Relaxed structures from a DFT study of As on Hf's site in HfZrO4 (P21)

They can include metastable forms and reference structures, such as a clean host or a free molecule. Learned potentials proposed many of the starting structures, and made any amorphous part.

A periodic cell (AsHf15O64Zr16, charge +1), relaxed in HSE06:
96
Lattice="-0.0046 0 10.5321 10.0993 0 5.2652 -0.0023 10.1551 5.266" pbc="T T T"
O 0.088 1.175 0.863
O 2.123 0.547 1.894
Zr 1.186 2.503 2.413
O 2.859 3.227 3.306
O 0.08 1.278 3.691
O 5.217 1.264 3.841
O 0.194 6.443 3.88
O 0.19 3.84 4.04
O 2.817 0.759 4.5
O 7.855 0.755 4.527
O 2.85 5.819 4.55
Hf 3.855 2.531 5.09
Hf 6.227 0.017 5.438
Hf 1.163 5.097 5.439
O 2.196 3.32 5.948
O 7.227 3.259 5.979
O 2.201 8.439 5.964
O 4.856 1.258 6.457
O 4.9 6.331 6.474
O 4.867 3.797 6.699
O 2.179 0.742 7.174
O 7.272 0.783 7.16
O 2.2 5.846 7.173
O 7.256 5.82 7.18
Zr 6.212 2.537 7.733
Zr 1.162 2.562 7.691
Zr 1.199 7.592 7.821
Zr 6.282 7.599 7.755
Zr 3.871 5.062 8.067
Zr 8.934 5.096 8.081
Zr 3.905 10.123 8.078
O 2.847 3.253 8.626
O 7.874 3.33 8.617
O 2.896 8.323 8.628
O 8.003 8.339 8.651
O 5.06 1.235 9.116
O 5.238 6.328 9.112
O 0.177 6.361 9.145
O 5.212 3.789 9.343
O 0.174 3.855 9.321
O 5.262 8.876 9.34
O 0.164 8.88 9.393
O 7.815 0.778 9.778
O 2.842 5.823 9.817
O 7.929 5.862 9.835
O 2.53 0.639 9.916
Hf 8.906 2.552 10.315
Hf 3.839 2.543 10.376
Hf 3.896 7.588 10.371
Hf 8.962 7.684 10.405
Hf 6.193 -0.001 10.712
Hf 1.169 5.058 10.699
Hf 6.255 5.066 10.689
Hf 1.193 10.131 10.691
O 7.24 3.28 11.243
O 2.201 3.303 11.254
O 2.241 8.371 11.263
O 7.305 8.419 11.308
O 9.93 1.253 11.564
O 4.799 1.246 11.735
O 4.879 6.337 11.734
O 9.922 6.397 11.771
O 4.859 3.795 11.936
O 9.894 3.833 11.928
O 4.882 8.88 11.972
O 10.062 8.95 12.011
O 7.203 0.768 12.429
O 7.225 5.818 12.446
O 2.181 5.81 12.45
Zr 6.218 2.558 13.002
Zr 1.237 7.599 13.011
Zr 6.228 7.599 13.013
Zr 8.885 0.033 13.283
Zr 3.86 5.058 13.327
Zr 8.909 5.098 13.338
Zr 3.805 10.104 13.308
Zr 8.851 10.099 13.349
O 7.852 3.352 13.9
O 2.908 8.299 13.886
O 7.926 8.333 13.914
O 10.01 1.465 14.073
O 5.216 6.335 14.379
O 5.191 3.807 14.6
O 5.242 8.861 14.616
O 0.295 9.146 14.836
O 7.892 5.853 15.097
Hf 8.929 2.506 15.556
Hf 3.912 7.576 15.637
Hf 8.923 7.597 15.685
Hf 6.245 5.035 15.968
As 1.289 9.989 16.181
O 7.284 8.414 16.561
O 9.922 6.316 17.024
O 9.887 3.73 17.217
O 4.889 8.855 17.236
O 9.977 8.87 17.301

A periodic cell (AsHf15O64Zr16, charge -1), relaxed in HSE06:
96
Lattice="-0.0046 0 10.5321 10.0993 0 5.2652 -0.0023 10.1551 5.266" pbc="T T T"
O 2.174 0.693 1.895
Zr 1.112 2.557 2.451
O 2.852 3.255 3.341
O 0.215 1.272 3.885
O 5.235 1.275 3.855
O 0.191 6.33 3.865
O 0.167 3.807 4.059
O 2.865 0.737 4.549
O 7.883 0.737 4.576
O 2.856 5.827 4.563
Hf 3.857 2.544 5.091
Hf 1.167 0.014 5.429
Hf 1.168 5.079 5.433
O 2.189 3.291 5.974
O 7.233 3.261 5.975
O 2.244 8.451 5.979
O 4.834 1.27 6.465
O 4.865 6.338 6.453
O 9.716 1.411 6.666
O 4.866 3.805 6.693
O 2.163 0.715 7.224
O 7.146 0.674 7.222
O 2.178 5.831 7.176
O 7.218 5.801 7.188
Zr 6.23 2.53 7.732
Zr 1.145 2.552 7.741
Zr 1.131 7.636 7.744
Zr 6.229 7.616 7.735
Zr 8.935 0.026 8.031
Zr 3.852 5.072 8.059
Zr 8.909 5.103 8.08
Zr 3.9 10.149 8.091
O 2.869 3.233 8.624
O 7.905 3.281 8.613
O 2.851 8.349 8.611
O 7.864 8.356 8.628
O 0.022 1.397 8.989
O 5.205 1.285 9.122
O 5.208 6.35 9.101
O 0.167 6.377 9.126
O 5.226 3.821 9.337
O 0.181 3.855 9.335
O 0.18 8.908 9.317
O 5.205 8.889 9.332
O 7.899 0.756 9.813
O 2.846 5.808 9.819
O 7.901 5.838 9.826
O 2.962 0.633 9.918
Hf 8.915 2.537 10.364
Hf 3.883 2.563 10.387
Hf 3.848 7.606 10.363
Hf 8.964 7.67 10.355
Hf 6.229 0.015 10.706
Hf 1.155 5.101 10.718
Hf 6.231 5.09 10.695
Hf 6.221 10.15 10.713
O 2.175 3.265 11.237
O 7.232 3.286 11.239
O 7.227 8.347 11.231
O 2.18 8.36 11.243
O 9.926 1.286 11.698
O 4.855 6.344 11.723
O 9.92 6.345 11.73
O 4.861 1.279 11.755
O 9.901 3.821 11.95
O 4.85 8.879 11.947
O 4.86 3.811 11.951
O 9.859 8.826 11.998
O 7.226 0.747 12.446
O 2.166 5.802 12.457
O 7.215 5.801 12.454
Zr 6.237 2.55 13.006
Zr 6.244 7.626 12.986
Zr 1.142 7.66 13.008
Zr 8.939 0.007 13.341
Zr 3.838 5.076 13.328
Zr 8.903 5.091 13.345
Zr 3.868 10.141 13.313
O 7.88 3.319 13.893
O 2.889 8.32 13.873
O 7.9 8.326 13.891
O 5.222 6.348 14.368
O 0.138 8.833 14.46
O 5.207 3.814 14.6
O 5.25 8.89 14.587
O 7.9 5.829 15.103
Hf 8.944 2.501 15.634
Hf 3.917 7.605 15.597
Hf 8.906 7.649 15.623
Hf 6.234 5.055 15.967
As 1.538 10.103 16.082
O 7.225 8.368 16.511
O 9.897 6.393 17.016
O 9.93 3.885 17.214
O 4.868 8.89 17.216
O 9.892 8.92 17.157

A periodic cell (AsHf15O64Zr16, net moment 1 μB), relaxed in HSE06:
96
Lattice="-0.0046 0 10.5321 10.0993 0 5.2652 -0.0023 10.1551 5.266" pbc="T T T"
O 2.098 0.609 1.855
Zr 1.1 2.551 2.443
O 2.85 3.233 3.319
O 5.222 1.273 3.849
O 0.189 1.284 3.88
O 0.19 6.39 3.87
O 0.173 3.835 4.051
O 2.844 0.734 4.514
O 7.879 0.743 4.568
O 2.863 5.813 4.561
Hf 3.844 2.543 5.086
Hf 1.163 0.022 5.436
Hf 6.22 0.011 5.443
Hf 1.171 5.093 5.441
O 2.226 8.392 5.947
O 2.181 3.3 5.969
O 7.224 3.254 5.986
O 4.824 1.267 6.46
O 4.886 6.337 6.46
O 9.737 1.382 6.621
O 4.865 3.803 6.699
O 2.16 0.728 7.206
O 7.14 0.682 7.229
O 2.179 5.835 7.184
O 7.23 5.815 7.188
Zr 6.222 2.528 7.744
Zr 1.142 2.565 7.741
Zr 6.258 7.62 7.738
Zr 1.146 7.617 7.79
Zr 8.924 0.045 8.043
Zr 3.858 5.072 8.061
Zr 8.915 5.121 8.083
Zr 3.894 10.141 8.083
O 2.859 3.238 8.628
O 7.898 3.299 8.614
O 2.871 8.331 8.595
O 7.961 8.345 8.617
O 0.029 1.404 8.999
O 5.125 1.271 9.128
O 5.222 6.349 9.099
O 0.17 6.376 9.138
O 5.218 3.812 9.342
O 0.174 3.861 9.331
O 0.177 8.911 9.337
O 5.23 8.892 9.313
O 7.871 0.777 9.804
O 2.85 5.81 9.822
O 7.915 5.85 9.836
O 2.816 0.586 9.897
Hf 3.859 2.567 10.387
Hf 8.908 2.559 10.357
Hf 3.865 7.603 10.359
Hf 8.963 7.678 10.378
Hf 6.215 0.02 10.705
Hf 1.156 5.097 10.715
Hf 6.238 5.089 10.692
O 2.159 3.259 11.242
O 7.223 3.283 11.245
O 2.198 8.368 11.239
O 7.25 8.367 11.238
O 4.819 1.267 11.75
O 9.905 1.292 11.7
O 4.861 6.344 11.724
O 9.916 6.375 11.753
O 4.848 3.806 11.94
O 9.897 3.836 11.944
O 4.864 8.879 11.937
O 9.959 8.897 11.966
O 7.209 0.748 12.451
O 2.165 5.808 12.459
O 7.212 5.802 12.455
Zr 6.226 2.555 13.01
Zr 6.256 7.625 12.986
Zr 1.184 7.654 13.004
Zr 8.925 0.045 13.336
Zr 3.84 5.071 13.325
Zr 8.896 5.094 13.347
Zr 3.847 10.126 13.289
O 7.868 3.325 13.898
O 2.916 8.296 13.861
O 7.939 8.325 13.867
O 5.23 6.344 14.367
O 5.197 3.813 14.598
O 5.267 8.886 14.577
O 0.26 8.952 14.602
O 7.901 5.839 15.107
Hf 8.937 2.513 15.633
Hf 3.953 7.582 15.587
Hf 8.909 7.645 15.641
Hf 6.243 5.042 15.971
As 1.481 9.958 16.078
O 7.239 8.388 16.517
O 9.91 6.394 17.02
O 9.919 3.881 17.214
O 4.868 8.878 17.204
O 9.923 8.922 17.217

A periodic cell (AsHf15O64Zr16, charge +1), relaxed in DD-RSH-CAM:
96
Lattice="-0.0046 0 10.5321 10.0993 0 5.2652 -0.0023 10.1551 5.266" pbc="T T T"
O 0.119 1.175 0.828
O 2.134 0.567 1.883
Zr 1.191 2.489 2.409
O 2.839 3.246 3.319
O 0.05 1.281 3.655
O 5.196 1.254 3.818
O 0.177 6.445 3.859
O 0.168 3.842 4.06
O 2.796 0.773 4.486
O 7.837 0.771 4.509
O 2.828 5.834 4.53
Hf 3.848 2.515 5.089
Hf 6.236 0.002 5.436
Hf 1.167 5.089 5.438
O 2.217 3.343 5.968
O 7.245 3.275 5.996
O 2.215 8.469 5.978
O 4.88 1.253 6.434
O 4.919 6.323 6.453
O 4.885 3.788 6.721
O 7.292 0.803 7.145
O 2.204 0.763 7.162
O 7.282 5.846 7.165
O 2.226 5.879 7.153
Zr 1.165 2.548 7.691
Zr 6.22 2.525 7.737
Zr 1.2 7.585 7.824
Zr 6.288 7.586 7.761
Zr 3.865 5.049 8.06
Zr 8.931 5.087 8.078
Zr 3.896 10.11 8.071
O 2.826 3.272 8.638
O 7.851 3.358 8.633
O 2.872 8.349 8.646
O 7.984 8.366 8.672
O 5.037 1.229 9.09
O 5.222 6.318 9.087
O 0.159 6.356 9.123
O 0.157 3.854 9.338
O 5.194 3.782 9.361
O 0.141 8.876 9.419
O 5.245 8.865 9.359
O 7.789 0.796 9.762
O 2.824 5.838 9.795
O 7.912 5.885 9.818
O 2.512 0.649 9.909
Hf 8.898 2.538 10.312
Hf 3.834 2.527 10.374
Hf 3.893 7.571 10.37
Hf 8.961 7.681 10.406
Hf 1.177 5.044 10.694
Hf 6.265 5.051 10.684
Hf 1.203 10.11 10.697
O 2.219 3.313 11.267
O 7.26 3.298 11.262
O 2.264 8.386 11.28
O 7.331 8.439 11.335
O 9.953 1.25 11.539
O 4.813 1.233 11.717
O 4.9 6.326 11.712
O 9.94 6.399 11.754
O 9.916 3.831 11.948
O 4.878 3.782 11.96
O 4.902 8.87 11.992
O 10.082 8.959 12.046
O 7.223 0.785 12.414
O 2.205 5.824 12.429
O 7.244 5.836 12.435
Zr 6.226 2.541 13.009
Zr 1.253 7.575 13.009
Zr 6.229 7.581 13.02
Zr 8.878 0.024 13.277
Zr 3.856 5.041 13.322
Zr 8.904 5.084 13.334
Zr 3.803 10.081 13.301
Zr 8.833 10.08 13.352
O 7.833 3.37 13.916
O 2.895 8.309 13.894
O 7.897 8.348 13.941
O 9.981 1.474 14.041
O 5.194 6.326 14.358
O 5.175 3.799 14.618
O 5.223 8.853 14.639
O 0.281 9.157 14.874
O 7.875 5.866 15.08
Hf 8.925 2.493 15.553
Hf 3.897 7.562 15.639
Hf 8.913 7.58 15.692
Hf 6.252 5.021 15.967
Hf 6.195 10.136 15.98
As 1.294 9.994 16.179
O 7.304 8.431 16.585
O 9.941 6.305 17.006
O 9.904 3.72 17.235
O 4.905 8.843 17.262
O 9.999 8.861 17.333

A periodic cell (AsHf15O64Zr16, charge -1), relaxed in DD-RSH-CAM:
96
Lattice="-0.0046 0 10.5321 10.0993 0 5.2652 -0.0023 10.1551 5.266" pbc="T T T"
O 2.196 0.713 1.879
Zr 1.106 2.547 2.464
O 2.831 3.28 3.355
O 5.221 1.266 3.834
O 0.177 6.309 3.844
O 0.204 1.258 3.871
O 0.151 3.794 4.079
O 2.85 0.753 4.531
O 2.838 5.842 4.547
O 7.866 0.752 4.561
Hf 3.852 2.531 5.093
Hf 1.171 0.004 5.422
Hf 1.174 5.066 5.43
O 2.209 3.309 5.992
O 7.253 3.278 5.992
O 2.278 8.486 5.996
O 4.849 1.263 6.447
O 4.884 6.33 6.429
O 9.713 1.421 6.67
O 4.884 3.796 6.716
O 2.18 0.736 7.216
O 7.159 0.69 7.209
O 7.237 5.821 7.175
O 2.198 5.858 7.161
Zr 1.149 2.542 7.744
Zr 6.238 2.516 7.736
Zr 1.129 7.626 7.75
Zr 6.233 7.601 7.739
Zr 8.936 0.02 8.023
Zr 3.844 5.06 8.052
Zr 8.901 5.09 8.076
Zr 3.902 10.129 8.093
O 2.852 3.251 8.64
O 7.887 3.301 8.626
O 2.829 8.369 8.622
O 7.832 8.382 8.644
O 5.193 1.28 9.099
O 5.188 6.34 9.075
O 0.148 6.37 9.101
O 0.165 8.899 9.33
O 0.16 3.85 9.357
O 5.211 3.819 9.356
O 5.182 8.882 9.354
O 7.883 0.771 9.797
O 2.826 5.822 9.801
O 7.884 5.856 9.809
O 2.971 0.641 9.917
Hf 8.907 2.522 10.366
Hf 3.887 2.558 10.392
Hf 3.838 7.592 10.364
Hf 8.956 7.658 10.356
Hf 6.236 0.002 10.705
Hf 1.159 5.088 10.719
Hf 6.239 5.08 10.694
Hf 6.227 10.136 10.711
O 7.241 8.362 11.249
O 2.192 3.277 11.258
O 7.249 3.303 11.256
O 2.197 8.38 11.259
O 4.879 1.273 11.739
O 9.945 1.283 11.682
O 4.872 6.338 11.699
O 9.938 6.337 11.708
O 4.874 3.802 11.971
O 9.917 3.814 11.971
O 9.859 8.805 12.02
O 4.869 8.87 11.969
O 7.246 0.77 12.431
O 2.187 5.823 12.443
O 7.234 5.821 12.443
Zr 6.242 2.537 13.011
Zr 6.25 7.615 12.992
Zr 1.14 7.653 13.011
Zr 3.833 5.065 13.324
Zr 8.898 5.076 13.341
Zr 3.864 10.128 13.307
O 7.857 3.341 13.905
O 2.873 8.338 13.88
O 7.879 8.353 13.905
O 10.09 1.401 14.224
O 5.202 6.343 14.344
O 0.107 8.804 14.448
O 5.19 3.809 14.62
O 5.235 8.884 14.605
O 7.88 5.848 15.084
Hf 8.933 2.484 15.633
Hf 3.911 7.59 15.593
Hf 8.902 7.639 15.623
Hf 6.241 5.04 15.964
As 1.58 10.112 16.095
O 7.243 8.384 16.527
O 9.916 6.391 16.997
O 9.955 3.888 17.244
O 4.889 8.88 17.24
O 9.904 8.917 17.166
Zr 8.929 10.144 18.602

A periodic cell (AsHf15O64Zr16, net moment 1 μB), relaxed in DD-RSH-CAM:
96
Lattice="-0.0046 0 10.5321 10.0993 0 5.2652 -0.0023 10.1551 5.266" pbc="T T T"
O 2.106 0.615 1.828
Zr 1.103 2.539 2.445
O 2.829 3.255 3.334
O 5.205 1.262 3.827
O 0.176 6.384 3.848
O 0.173 1.276 3.859
O 0.152 3.826 4.072
O 2.825 0.751 4.496
O 2.847 5.829 4.543
O 7.858 0.763 4.551
Hf 3.836 2.528 5.085
Hf 1.166 0.007 5.433
Hf 1.177 5.082 5.438
O 2.2 3.321 5.986
O 7.242 3.273 6.006
O 2.25 8.422 5.954
O 4.841 1.261 6.438
O 4.908 6.328 6.437
O 9.744 1.383 6.617
O 4.882 3.794 6.722
O 7.16 0.707 7.213
O 2.182 0.753 7.189
O 7.256 5.837 7.173
O 2.202 5.859 7.167
Zr 6.222 2.514 7.748
Zr 1.145 2.553 7.741
Zr 6.265 7.606 7.741
Zr 1.148 7.603 7.793
Zr 8.923 0.028 8.036
Zr 3.853 5.058 8.058
Zr 8.914 5.114 8.084
Zr 3.889 10.123 8.078
O 2.838 3.256 8.644
O 7.876 3.325 8.631
O 2.85 8.353 8.61
O 7.943 8.369 8.635
O -0.002 1.413 8.969
O 5.105 1.263 9.104
O 5.206 6.34 9.074
O 0.152 6.367 9.115
O 5.21 8.884 9.333
O 5.197 3.805 9.364
O 0.15 3.856 9.355
O 0.162 8.901 9.358
O 7.851 0.798 9.785
O 2.83 5.829 9.803
O 7.896 5.874 9.822
O 2.787 0.591 9.887
Hf 8.9 2.545 10.362
Hf 3.853 2.551 10.39
Hf 3.86 7.587 10.362
Hf 8.969 7.673 10.379
Hf 6.222 0.002 10.703
Hf 1.162 5.083 10.715
Hf 6.242 5.075 10.691
Hf 6.222 10.153 10.71
O 2.175 3.272 11.256
O 7.241 3.303 11.263
O 2.219 8.39 11.255
O 7.273 8.386 11.256
O 4.834 1.252 11.73
O 9.924 1.287 11.68
O 4.882 6.336 11.7
O 9.936 6.368 11.733
O 4.86 3.791 11.962
O 9.913 3.831 11.967
O 4.882 8.871 11.957
O 9.979 8.887 11.994
O 7.232 0.772 12.435
O 2.189 5.832 12.441
O 7.234 5.826 12.439
Zr 6.227 2.542 13.012
Zr 1.191 7.642 13.008
Zr 6.26 7.616 12.991
Zr 8.922 0.032 13.333
Zr 3.833 5.053 13.319
Zr 8.889 5.079 13.347
Zr 3.843 10.108 13.285
O 7.839 3.349 13.912
O 2.905 8.311 13.868
O 7.914 8.35 13.884
O 5.207 6.338 14.341
O 5.179 3.806 14.62
O 5.252 8.878 14.598
O 0.264 8.953 14.631
O 7.879 5.859 15.09
Hf 8.928 2.499 15.635
Hf 3.948 7.565 15.586
Hf 8.904 7.634 15.639
Hf 6.247 5.028 15.968
As 1.499 9.954 16.085
O 7.26 8.406 16.536
O 9.93 6.39 16.997
O 9.939 3.879 17.244
O 4.888 8.866 17.229
O 9.942 8.915 17.243
